Relaxed structures: BiITe on BiTeI

In the stack, the two sheets are strained by up to about 3% to share a cell.

The stack (14 Bi, 14 I and 14 Te atoms), relaxed in r2SCAN+rVV10:
42
Lattice="11.524 0 0 -5.762 9.9801 0 0 0 25.2962" pbc="T T F"
Te 2.47 0.475 6.999
Te 9.876 1.902 6.999
Te 5.762 3.326 7
Te 1.645 4.75 6.998
Te -2.47 6.18 6.999
Te 4.939 7.603 6.999
Te 0.826 9.03 6.999
Bi 0.001 0.001 8.704
Bi 7.407 1.426 8.708
Bi 3.295 2.853 8.709
Bi -0.821 4.274 8.712
Bi 6.585 5.702 8.707
Bi 2.468 7.132 8.711
Bi -1.649 8.553 8.709
I 4.936 0.959 10.801
I 0.808 2.38 10.785
I 8.233 3.8 10.805
I 4.122 5.223 10.8
I 0.003 6.656 10.807
I -4.105 8.086 10.767
I 3.289 9.49 10.785
Te 9.368 0.657 14.511
Te 1.968 2.067 14.512
Te 6.07 3.496 14.492
Te -1.336 4.92 14.494
Te 2.775 6.354 14.498
Te 6.887 7.769 14.527
Te -0.513 9.194 14.498
Bi 0.309 0.172 16.225
Bi 4.429 1.597 16.217
Bi 8.541 3.023 16.216
Bi 1.133 4.449 16.215
Bi 5.247 5.87 16.219
Bi -2.156 7.297 16.219
Bi 1.955 8.724 16.216
I 6.897 1.12 18.3
I -0.513 2.547 18.298
I 3.601 3.97 18.299
I 7.717 5.399 18.299
I 0.311 6.823 18.296
I 4.425 8.249 18.298
I -2.982 9.673 18.298
